Relaxed point defects in Co2ScAl3O8 (P4332)

Each is one defect in a periodic cell, named by the atoms that it adds and removes. Nearby atoms may have rearranged, and its site needn't be the most stable one. Unless it was free, the lattice is the bulk crystal's, which may come from another functional.

One O vacancy (Al48Co32O127Sc16), relaxed in r2SCAN+U:
223
Lattice="-8.2586 -8.2586 8.2586 -8.2586 8.2586 8.2586 -8.2586 8.2586 -8.2586" pbc="T T T"
O -9.431 9.255 -7.008
Co -10.307 6.166 -6.164
Sc -7.224 7.215 -5.156
Al -9.366 9.276 -5.086
O -9.306 7.358 -4.932
Co -8.272 4.132 -4.133
O -5.177 5.004 -3.317
O -9.201 9.188 -3.186
O -11.585 11.324 -3.243
Sc -11.356 5.15 -3.09
Al -9.292 7.289 -3.017
O -9.275 5.373 -2.947
O -11.213 7.232 -2.87
Co -10.334 2.071 -2.039
Co -2.078 2.078 -2.047
Co -10.341 10.329 -2.048
O -13.565 3.1 -1.255
O -5.301 3.094 -1.255
O -13.567 11.36 -1.258
O -7.234 1.239 -1.174
Al -7.226 3.156 -1.099
O -9.381 7.123 -1.12
O -9.143 3.307 -1.036
Al -9.215 5.221 -1.025
O -11.13 5.293 -1.012
Al -11.279 7.213 -0.951
Sc -13.42 9.278 -1.037
O -7.315 5.056 -0.935
O -13.194 7.198 -0.886
O -15.577 13.314 -0.931
O -11.34 0.872 -0.808
O -3.066 0.854 -0.823
O -11.34 9.134 -0.806
Co -16.499 -0.004 0.008
Co -8.244 0.005 0.02
Co -12.371 4.098 -0.012
Co -4.117 4.102 -0.011
Co -16.501 8.264 0.016
Co -12.375 12.359 -0.017
O -15.47 3.229 0.808
O -7.206 3.227 0.81
O -15.462 11.487 0.815
O -17.325 5.165 0.89
O -9.067 5.17 0.891
O -11.442 7.302 0.949
O -17.324 13.42 0.903
O -13.276 0.792 1.047
O -5.007 0.787 1.042
Al -7.156 5.146 0.973
Al -15.411 5.15 0.957
O -15.26 7.071 1.018
Al -13.343 7.138 1.033
O -13.273 9.053 1.048
Al -15.403 13.404 0.971
Al -11.351 0.945 1.106
Al -3.09 0.936 1.1
Sc -9.281 3.095 1.064
O -13.515 5.24 1.121
O -5.258 5.238 1.13
Al -11.354 9.204 1.108
Sc -17.537 11.329 1.055
O -13.509 13.498 1.127
O -11.369 2.857 1.176
O -3.112 2.852 1.17
O -11.373 11.121 1.178
O -9.432 1.009 1.262
O -17.693 9.258 1.266
O -9.435 9.273 1.254
Co -14.469 2.031 2.045
Co -6.209 2.036 2.052
Co -18.568 6.165 2.085
Co -10.301 6.159 2.103
Co -14.461 10.29 2.054
O -5.138 -1.271 2.947
O -15.343 5.132 2.873
O -7.099 5.128 2.893
O -15.339 13.39 2.88
O -13.405 -1.27 2.954
O -11.265 1.107 3.005
O -3.005 1.104 3.001
Al -13.426 5.068 3.018
Al -5.177 5.07 3.029
O -13.405 6.987 2.955
O -19.524 9.369 3.01
O -11.263 9.375 3.008
Al -13.418 13.334 3.027
Sc -7.223 -1.039 3.097
O -17.776 2.936 3.111
Al -11.43 3.003 3.094
O -9.519 2.955 3.132
Al -3.176 3.006 3.096
O -11.517 4.918 3.07
Sc -15.486 7.213 3.097
Sc -7.231 7.197 3.098
O -17.773 11.195 3.127
Al -11.43 11.273 3.098
O -15.712 1.035 3.243
Al -9.364 1.033 3.178
O -7.451 1.036 3.24
O -13.334 3.169 3.185
O -5.071 3.174 3.186
Al -17.626 9.274 3.182
O -15.709 9.294 3.246
Al -9.358 9.296 3.165
O -13.328 11.435 3.192
O -9.303 -0.897 3.324
O -17.566 7.357 3.327
O -9.309 7.387 3.313
Co -12.403 -0.028 4.145
Co -4.149 -0.025 4.147
Co -16.536 4.13 4.115
Co -12.394 8.223 4.138
Co -8.416 4.284 4.272
O -5.177 -3.252 4.938
O -13.432 4.998 4.933
O -5.175 5.007 4.94
O -11.592 3.056 5.015
O -19.838 11.327 5.023
O -11.578 11.33 5.019
O -9.202 0.93 5.074
O -13.649 1.16 5.147
O -5.396 1.175 5.142
Al -13.5 3.078 5.084
Al -5.255 3.093 5.083
Sc -11.349 5.125 5.14
O -17.457 9.186 5.078
O -9.199 9.2 5.071
O -13.636 9.416 5.144
Al -13.492 11.342 5.09
Sc -11.355 -3.105 5.165
Al -9.288 -0.967 5.237
O -15.63 -0.821 5.182
O -7.369 -0.814 5.177
Al -15.562 1.093 5.165
Al -7.309 1.114 5.157
Sc -19.613 5.144 5.159
Al -17.549 7.287 5.24
Al -9.278 7.316 5.216
O -15.627 7.436 5.179
Al -15.556 9.349 5.165
O -9.274 -2.882 5.308
O -15.396 2.992 5.253
O -7.159 3.019 5.253
O -17.532 5.374 5.307
O -15.389 11.248 5.258
O -11.21 -1.027 5.389
O -19.47 7.228 5.387
O -11.175 7.192 5.364
Co -14.438 -2.064 6.185
Co -6.179 -2.058 6.178
Co -10.334 2.079 6.207
Co -14.435 6.19 6.172
Co -6.188 6.189 6.173
O -13.564 3.1 7.001
O -7.244 -7.014 7.08
O -9.381 -1.134 7.138
O -15.501 1.245 7.084
O -7.242 1.246 7.082
O -17.64 7.123 7.137
O -9.356 7.082 7.097
Al -7.225 -5.097 7.153
O -9.145 -4.946 7.212
O -11.131 -2.964 7.246
Al -9.216 -3.032 7.229
Sc -13.419 1.018 7.227
Al -15.485 3.159 7.153
Al -7.224 3.156 7.151
O -17.405 3.311 7.21
O -9.144 3.3 7.235
Al -17.474 5.226 7.227
O -19.389 5.292 7.243
O -11.1 5.274 7.208
Sc -21.678 9.277 7.226
Sc -13.414 9.273 7.224
O -7.317 -3.198 7.318
Al -11.28 -1.042 7.304
O -15.574 5.058 7.316
Al -9.206 5.202 7.269
Al -19.542 7.211 7.3
Al -11.271 7.198 7.285
O -13.195 -1.061 7.375
O -21.459 7.194 7.369
O -13.178 7.185 7.356
O -11.337 0.879 7.453
Co -12.365 4.092 8.238
Co -16.503 0.004 8.279
O -15.469 3.231 9.067
O -17.322 5.17 9.147
O -11.447 -0.954 9.203
Al -15.406 5.15 9.215
O -19.705 7.303 9.199
O -11.432 7.289 9.184
Sc -9.291 -5.174 9.292
O -15.261 -1.189 9.278
Al -13.347 -1.121 9.296
O -13.274 0.796 9.308
Sc -17.552 3.092 9.288
O -23.521 7.066 9.277
Al -21.604 7.138 9.291
O -15.251 7.068 9.269
Al -13.337 7.133 9.285
Al -11.355 0.945 9.368
O -11.364 2.862 9.44
O -13.501 5.236 9.376
Co -14.466 2.037 10.308
Co -18.563 6.172 10.342
O -15.335 5.136 11.128
O -13.408 -1.271 11.214
O -11.503 -3.338 11.338
O -19.758 4.928 11.342
O -11.498 4.923 11.345
Al -13.417 5.075 11.281
O -17.773 2.949 11.371
Al -11.43 3.009 11.362
O -13.327 3.176 11.448
O -15.706 1.039 11.501
Co -12.406 -0.031 12.405
Co -16.53 4.141 12.373
Al -13.493 3.087 13.348
O -15.631 -0.812 13.438
Al -15.554 1.105 13.415
O -13.644 1.167 13.405
O -15.392 2.999 13.512
